Relaxed surfaces of TaSi2 (P6422)

Miller indices refer to the conventional cell with roughly a = 4.8 Å, c = 6.6 Å. A slab's termination, or an adsorbate's site, needn't be the most stable one. Unless it was free, the lattice is the bulk crystal's, which may come from another functional.

A (11-20) slab (60 Si and 30 Ta atoms), relaxed in r2SCAN:
90
Lattice="8.2783 0 0 0 13.1106 0 0 0 26.8487" pbc="T T F"
Ta 0 0 7.575
Si 5.759 0.049 7.551
Si 2.52 13.061 7.551
Si 4.813 2.228 8.58
Si 7.633 2.214 8.644
Si 3.448 4.334 8.63
Si 4.83 8.777 8.63
Si 0.645 10.897 8.644
Si 3.466 10.882 8.58
Si 0.569 4.363 8.69
Si 7.71 8.748 8.69
Ta 2.056 2.191 8.788
Ta 6.157 4.332 8.797
Ta 2.121 8.778 8.797
Ta 6.222 10.919 8.788
Si 1.396 6.484 9.678
Si 6.883 6.627 9.678
Ta 4.139 0 9.765
Ta 4.139 6.555 9.816
Si 6.99 0.033 9.855
Si 1.288 13.077 9.855
Si 7.603 4.37 10.948
Si 0.675 8.741 10.948
Si 0.622 2.176 10.966
Ta 2.056 4.349 11.036
Ta 6.222 8.762 11.036
Si 7.656 10.934 10.966
Si 3.473 2.171 11.087
Ta 6.192 2.183 11.075
Si 4.771 4.355 11.078
Si 3.507 8.756 11.078
Ta 2.086 10.928 11.075
Si 4.805 10.94 11.087
Si 5.457 6.545 12.17
Ta 0 6.555 12.169
Si 2.821 6.565 12.17
Ta 0 0 12.278
Si 2.827 0.001 12.256
Si 5.452 -0.001 12.256
Ta 2.056 2.19 13.43
Si 4.781 2.175 13.391
Si 3.467 4.374 13.359
Ta 6.195 4.365 13.419
Ta 2.084 8.745 13.419
Si 4.811 8.737 13.359
Si 3.497 10.935 13.391
Ta 6.223 10.921 13.43
Si 7.606 2.181 13.49
Si 0.642 4.38 13.458
Si 7.636 8.731 13.458
Si 0.672 10.929 13.49
Si 1.313 6.556 14.593
Ta 4.139 6.555 14.571
Si 6.966 6.554 14.593
Si 1.318 0.01 14.678
Ta 4.139 0 14.679
Si 6.96 13.1 14.678
Si 0.632 2.201 15.771
Ta 6.195 2.206 15.813
Ta 2.053 4.373 15.774
Si 7.612 4.385 15.762
Si 0.666 8.726 15.762
Ta 6.225 8.738 15.774
Ta 2.083 10.904 15.813
Si 7.646 10.91 15.771
Si 3.464 2.185 15.901
Si 4.762 4.379 15.883
Si 3.517 8.732 15.883
Si 4.815 10.925 15.901
Ta 0 0 17.033
Si 2.851 6.522 16.993
Si 5.427 6.588 16.993
Ta 0 6.555 17.083
Si 5.535 0.072 17.171
Si 2.744 13.039 17.171
Ta 2.018 2.223 18.051
Ta 6.195 4.364 18.061
Ta 2.083 8.747 18.061
Ta 6.261 10.888 18.051
Si 4.708 2.193 18.159
Si 7.587 2.222 18.218
Si 3.494 4.341 18.205
Si 4.784 8.769 18.205
Si 0.691 10.889 18.218
Si 3.571 10.918 18.159
Si 0.674 4.327 18.269
Si 7.605 8.784 18.269
Si 1.619 6.506 19.298
Ta 4.139 6.555 19.274
Si 6.659 6.605 19.298

A (10-12) slab (24 Si and 12 Ta atoms), relaxed in r2SCAN:
36
Lattice="4.7795 0 0 0 10.5595 0 0 0 25.2216" pbc="T T F"
Si 1.179 9.779 7.634
Si 0.08 2.392 8.012
Si 1.123 5.276 8.317
Ta 3.578 9.005 8.42
Ta 2.401 1.313 8.826
Si 1.196 7.721 9.015
Ta 3.539 4.328 9.216
Si 0.013 0.369 9.502
Si 3.56 6.793 9.859
Si 1.167 3.267 10.009
Si 2.368 9.672 10.522
Si 3.657 2.2 10.88
Ta 1.176 5.701 10.945
Ta 0.006 8.635 11.295
Ta 1.209 1.091 11.741
Si 3.643 4.604 11.768
Si 2.423 7.615 12.098
Si 1.141 3.57 12.608
Si 3.531 10.528 12.613
Si 0.033 6.482 13.124
Ta 3.599 2.447 13.48
Si 1.253 9.493 13.453
Ta 2.395 5.462 13.927
Si 1.267 1.337 14.342
Ta 3.565 8.396 14.277
Si 4.757 4.425 14.7
Si 3.556 0.27 15.213
Si 1.17 7.304 15.363
Si 2.402 3.168 15.719
Ta 1.15 9.769 16.006
Si 3.586 6.376 16.206
Ta 0.012 2.225 16.395
Ta 1.188 5.092 16.802
Si 3.513 8.821 16.905
Si 2.47 1.146 17.21
Si 3.569 4.318 17.588

A (10-10) slab (36 Si and 18 Ta atoms), relaxed in r2SCAN:
54
Lattice="4.7795 0 0 0 13.1106 0 0 0 27.3175" pbc="T T F"
Ta 2.39 2.185 7.749
Si 1.219 0.039 8.07
Si 3.56 4.331 8.07
Si 1.377 6.766 8.388
Si 3.402 10.715 8.388
Si 0 2.185 8.769
Si 0 8.74 8.833
Ta 3.55 0.015 9.517
Ta 1.229 4.355 9.517
Ta 3.674 6.522 9.514
Ta 1.106 10.959 9.514
Si 2.39 8.74 10.213
Si 2.39 2.185 10.354
Si 1.231 0.019 10.902
Si 3.548 4.352 10.902
Si 1.287 6.561 10.943
Si 3.492 10.919 10.943
Ta 0 2.185 11.618
Ta 0 8.74 11.608
Si 3.505 0.007 12.227
Si 1.274 4.363 12.227
Si 3.547 6.548 12.218
Si 1.233 10.932 12.218
Si 2.39 2.185 12.947
Si 2.39 8.74 12.897
Ta 3.596 4.383 13.657
Ta 1.206 6.543 13.66
Ta 3.573 10.938 13.66
Ta 1.183 13.098 13.657
Si 0 2.185 14.421
Si 0 8.74 14.37
Si 1.157 4.377 15.1
Si 3.664 6.562 15.09
Si 1.115 10.918 15.09
Si 3.623 13.104 15.1
Ta 2.39 2.185 15.71
Ta 2.39 8.74 15.699
Si 1.103 0.006 16.374
Si 3.677 4.364 16.374
Si 1.158 6.574 16.415
Si 3.621 10.907 16.415
Si 0 8.74 16.964
Si 0 2.185 17.105
Ta 1.284 4.404 17.803
Ta 3.619 6.57 17.801
Ta 1.16 10.911 17.801
Ta 3.496 13.077 17.803
Si 2.39 2.185 18.485
Si 2.39 8.74 18.549
Si 1.012 0.211 18.929
Si 3.767 4.16 18.929
Si 1.171 6.594 19.247
Si 3.609 10.887 19.247
Ta 0 8.74 19.568

A (22-43) slab (60 Si and 30 Ta atoms), relaxed in r2SCAN:
90
Lattice="8.2783 0 0 4.1392 14.9428 0 0 0 24.4412" pbc="T T F"
Si 3.573 4.469 7.387
Si 2.581 6.81 7.475
Si 5.556 6.818 7.466
Si 8.97 9.415 7.492
Ta 6.244 4.414 7.624
Si 8.873 4.369 7.587
Ta 8.196 6.935 7.616
Si 3.556 9.219 7.6
Ta 6.251 9.287 7.678
Si 4.757 11.276 8.446
Si 7.592 11.278 8.419
Si 9.739 13.748 8.513
Si 6.669 13.81 8.451
Si 3.568 1.196 8.63
Si 0.651 1.347 8.552
Ta 10.369 11.242 8.618
Ta 4.068 13.824 8.621
Ta 6.235 1.308 8.729
Si 4.776 3.239 9.538
Si 7.654 3.275 9.487
Ta 2.076 3.256 9.553
Si 9.578 5.749 9.574
Ta 4.123 5.762 9.596
Si 6.981 5.755 9.639
Ta 10.362 8.227 9.647
Si 4.799 8.257 9.558
Si 7.646 8.208 9.719
Ta 8.238 12.623 10.541
Si 4.784 0.205 10.602
Si 3.516 10.212 10.559
Ta 6.22 10.171 10.639
Si 5.435 12.656 10.561
Si 11.104 12.664 10.645
Ta 2.096 0.201 10.687
Si 7.662 0.173 10.739
Si 8.948 10.14 10.689
Si 0.695 2.109 11.734
Ta 6.224 2.12 11.662
Si 3.508 2.166 11.662
Si 2.816 4.6 11.685
Si 5.431 4.589 11.689
Ta 8.273 4.589 11.697
Ta 6.218 7.08 11.732
Si 8.946 7.106 11.68
Si 3.488 7.061 11.754
Si 7.627 9.047 12.688
Ta 10.357 9.028 12.709
Ta 4.134 11.519 12.744
Si 4.834 13.999 12.707
Si 4.807 9.002 12.761
Si 6.956 11.508 12.757
Si 9.57 11.519 12.752
Si 7.647 13.942 12.779
Ta 10.363 13.988 12.779
Si 7.662 0.992 13.702
Ta 2.096 0.964 13.754
Si 4.784 0.96 13.839
Si 6.964 3.444 13.796
Ta 2.081 5.937 13.802
Si 4.809 5.968 13.753
Si 1.296 3.452 13.88
Ta 4.099 3.484 13.901
Si 7.655 5.896 13.883
Si 3.507 7.9 14.723
Ta 6.222 7.881 14.794
Ta 8.263 10.346 14.846
Si 11.12 10.353 14.803
Si 8.938 7.852 14.884
Si 5.439 10.359 14.867
Ta 6.215 12.853 14.888
Si 8.916 12.869 14.902
Si 11.793 12.833 14.954
Ta 10.375 14.8 15.713
Ta 8.207 2.285 15.82
Ta 6.23 4.866 15.823
Si 7.707 14.913 15.811
Si 5.6 2.36 15.929
Si 4.79 14.761 15.89
Si 2.53 2.299 15.99
Si 3.453 4.83 16.022
Si 8.896 4.832 15.996
Ta 2.112 6.821 16.763
Si 7.695 6.889 16.841
Ta 4.057 9.173 16.825
Ta 10.383 11.694 16.817
Si 4.831 6.692 16.949
Si 4.734 11.739 16.855
Si 6.721 9.298 16.966
Si 9.696 9.29 16.975
Si 7.711 11.639 17.054

A (21-30) slab (42 Si and 21 Ta atoms), relaxed in r2SCAN with the first 24 atoms held:
63
Lattice="6.5553 0 0 0 12.6454 0 0 0 26.1778" pbc="T T F"
Ta 0 4.968 11.114
Ta 2.185 11.291 11.114
Si 4.37 9.89 11.322
Si 0 2.19 11.648
Si 2.185 8.604 11.569
Ta 4.37 7.226 11.896
Si 0 12.262 12.143
Si 2.185 5.848 12.222
Si 4.37 4.562 12.47
Ta 2.185 3.161 12.678
Ta 0 9.484 12.678
Si 4.37 1.761 12.886
Si 2.185 0.474 13.134
Si 0 6.706 13.213
Ta 4.37 11.742 13.46
Si 0 4.133 13.708
Si 2.185 10.364 13.787
Si 4.37 9.078 14.034
Ta 0 1.355 14.242
Ta 2.185 7.678 14.242
Si 4.37 6.277 14.451
Si 2.185 4.991 14.698
Si 0 11.222 14.777
Ta 4.37 3.613 15.025
Si 0.207 10.982 7.677
Ta 0.028 8.514 8.122
Si 4.406 1.024 8.188
Ta 2.208 2.164 8.242
Si 2.278 12.208 8.447
Si 6.536 5.919 8.534
Si 6.519 3.173 8.866
Ta 4.436 10.89 8.863
Si 2.241 9.417 9.031
Si 4.354 8.193 9.26
Ta 0.044 0.396 9.509
Ta 2.181 6.779 9.681
Si 4.371 5.425 9.756
Si 2.189 4.094 9.953
Si 0.034 10.261 10.111
Ta 4.37 2.697 10.335
Si 6.537 7.733 10.581
Si 2.178 1.322 10.705
Si 4.378 0.045 10.865
Si 0.008 8.671 15.239
Si 2.19 2.222 15.34
Si 4.367 0.962 15.577
Ta 2.197 12.21 15.763
Ta 0.017 5.893 15.856
Si 4.341 10.785 15.96
Si 2.203 9.514 16.324
Si 6.516 3.178 16.437
Ta 4.423 8.137 16.561
Si 0.032 0.469 16.95
Si 2.281 6.717 16.934
Si 4.386 5.383 17.147
Ta 2.259 4.041 17.189
Ta 6.504 10.442 17.349
Si 4.373 2.566 17.579
Si 0.317 7.944 17.633
Si 2.162 1.429 17.805
Ta 4.269 12.546 17.96
Si 4.162 9.948 18.403
Si 2.096 11.34 18.403

A (11-22) slab (36 Si and 18 Ta atoms), relaxed in r2SCAN:
54
Lattice="8.1127 0 0 0 8.2783 0 0 0 25.2961" pbc="T T F"
Si 4.251 4.721 7.397
Ta 4.252 2.048 7.627
Si 4.17 7.696 7.573
Si 6.669 2.711 7.761
Si 6.591 5.708 7.771
Ta 6.709 0.082 7.923
Si 0.871 4.697 8.175
Si 1.059 7.645 8.152
Ta 0.987 2.035 8.301
Si 2.855 0.641 9.323
Si 2.796 3.498 9.353
Ta 2.821 6.202 9.359
Ta 5.315 4.143 9.72
Si 5.296 6.976 9.713
Si 5.305 1.29 9.791
Si 7.796 3.484 10.025
Ta 7.757 6.189 10.1
Si 7.724 0.634 10.176
Si 1.455 4.781 11.303
Ta 1.429 2.064 11.365
Si 1.394 7.608 11.404
Si 3.877 5.461 11.643
Ta 3.867 0.008 11.687
Si 3.885 2.847 11.661
Ta 6.344 2.057 12.038
Si 6.312 4.788 12.048
Si 6.376 7.607 11.981
Si 0.058 0.649 13.249
Si 8.107 3.467 13.315
Ta 0.026 6.196 13.258
Ta 2.503 4.147 13.609
Si 2.485 6.986 13.635
Si 2.493 1.321 13.653
Si 4.976 3.469 13.892
Ta 4.941 6.203 13.931
Si 4.915 0.642 13.993
Si 6.759 4.773 15.12
Ta 6.726 2.05 15.196
Si 6.687 7.623 15.271
Si 1.065 5.429 15.505
Ta 1.055 0.004 15.576
Si 1.075 2.836 15.584
Ta 3.549 2.063 15.937
Si 3.574 7.637 15.943
Si 3.515 4.78 15.973
Ta 5.384 6.174 16.995
Si 5.499 0.558 17.121
Si 5.311 3.506 17.145
Ta 7.774 4.221 17.373
Si 7.892 1.569 17.525
Si 7.813 6.85 17.536
Si 2.2 3.557 17.723
Ta 2.118 6.188 17.67
Si 2.12 0.582 17.899

A (20-21) slab (72 Si and 36 Ta atoms), relaxed in r2SCAN:
108
Lattice="4.7795 0 0 0 27.4969 0 0 0 26.8078" pbc="T T F"
Si 1.23 27.243 7.465
Ta 2.454 1.929 7.786
Si 3.678 13.658 7.754
Si 4.751 8.845 8.118
Si 3.742 6.51 8.152
Ta 3.558 11.151 8.222
Si 2.417 22.48 8.246
Si 2.937 4.347 8.335
Si 1.435 19.953 8.272
Ta 1.196 24.793 8.302
Si 0.058 1.556 8.714
Ta 1.237 13.197 8.835
Si 2.34 15.525 8.793
Si 0.905 17.712 8.818
Ta 3.545 26.826 8.853
Si 1.184 6.034 9.204
Si 1.154 10.69 9.29
Ta 2.403 8.387 9.418
Si 3.571 19.771 9.392
Si 3.557 24.323 9.398
Ta 0.072 22.036 9.495
Ta 1.187 3.511 10.068
Si 4.745 15.039 10.143
Si 3.647 12.767 10.173
Ta 3.524 17.325 10.219
Si 1.25 26.415 10.213
Si 2.375 1.182 10.25
Si 0.018 7.955 10.574
Ta 3.629 5.606 10.695
Si 3.684 10.252 10.681
Si 2.454 21.659 10.69
Si 1.289 23.937 10.79
Ta 1.215 19.377 10.882
Si 1.135 12.319 11.349
Ta 4.764 0.815 11.447
Si 3.532 3.117 11.351
Si 3.521 26.007 11.401
Ta 2.358 14.602 11.465
Si 1.095 16.87 11.48
Si 1.296 5.219 12.038
Si 2.421 7.488 12.04
Ta 1.224 9.807 12.002
Ta 3.614 23.516 12.138
Si 3.667 18.965 12.193
Si 0.032 21.236 12.211
Si 2.389 0.42 12.719
Si 1.27 2.738 12.667
Ta 3.569 11.889 12.719
Si 4.764 14.204 12.669
Si 3.618 16.485 12.756
Ta 1.202 25.606 12.798
Si 3.566 4.814 13.298
Ta 0.028 7.092 13.32
Si 3.546 9.371 13.37
Si 1.157 18.554 13.438
Ta 2.418 20.834 13.488
Si 1.176 23.112 13.51
Ta 3.591 2.32 14.01
Si 4.778 0.009 14.088
Si 1.228 11.441 14.052
Si 2.374 13.721 14.139
Ta 1.179 16.037 14.089
Si 3.659 25.188 14.141
Si 2.422 6.69 14.597
Si 1.277 8.961 14.614
Ta 1.224 4.41 14.67
Ta 3.613 18.119 14.806
Si 0.031 20.438 14.767
Si 3.686 22.707 14.77
Si 3.485 11.056 15.328
Ta 4.747 13.324 15.343
Si 1.131 1.919 15.407
Ta 2.374 27.111 15.36
Si 3.524 15.607 15.459
Si 1.143 24.809 15.457
Ta 3.605 8.549 15.926
Si 3.679 3.989 16.018
Si 0.064 6.267 16.117
Si 1.294 17.674 16.127
Ta 1.239 22.32 16.113
Si 2.408 19.971 16.234
Si 3.639 1.511 16.595
Ta 1.134 10.601 16.589
Si 1.257 15.159 16.635
Si 4.765 26.744 16.558
Si 2.356 12.887 16.665
Ta 3.577 24.415 16.74
Ta 2.462 5.89 17.313
Si 1.167 3.603 17.41
Si 1.181 8.155 17.416
Ta 0.013 19.539 17.39
Si 3.544 17.236 17.518
Si 3.574 21.892 17.603
Ta 1.155 1.1 17.955
Si 3.295 10.214 17.99
Si 4.73 12.401 18.015
Ta 3.626 14.729 17.973
Si 2.447 26.37 18.094
Ta 3.586 3.133 18.506
Si 3.825 7.973 18.536
Si 0.547 23.579 18.473
Si 0.027 5.446 18.562
Ta 1.168 16.775 18.586
Si 2.361 19.081 18.69
Si 1.352 21.416 18.656
Ta 0.065 25.997 19.022
Si 1.289 14.268 19.054
Si 3.62 0.683 19.343
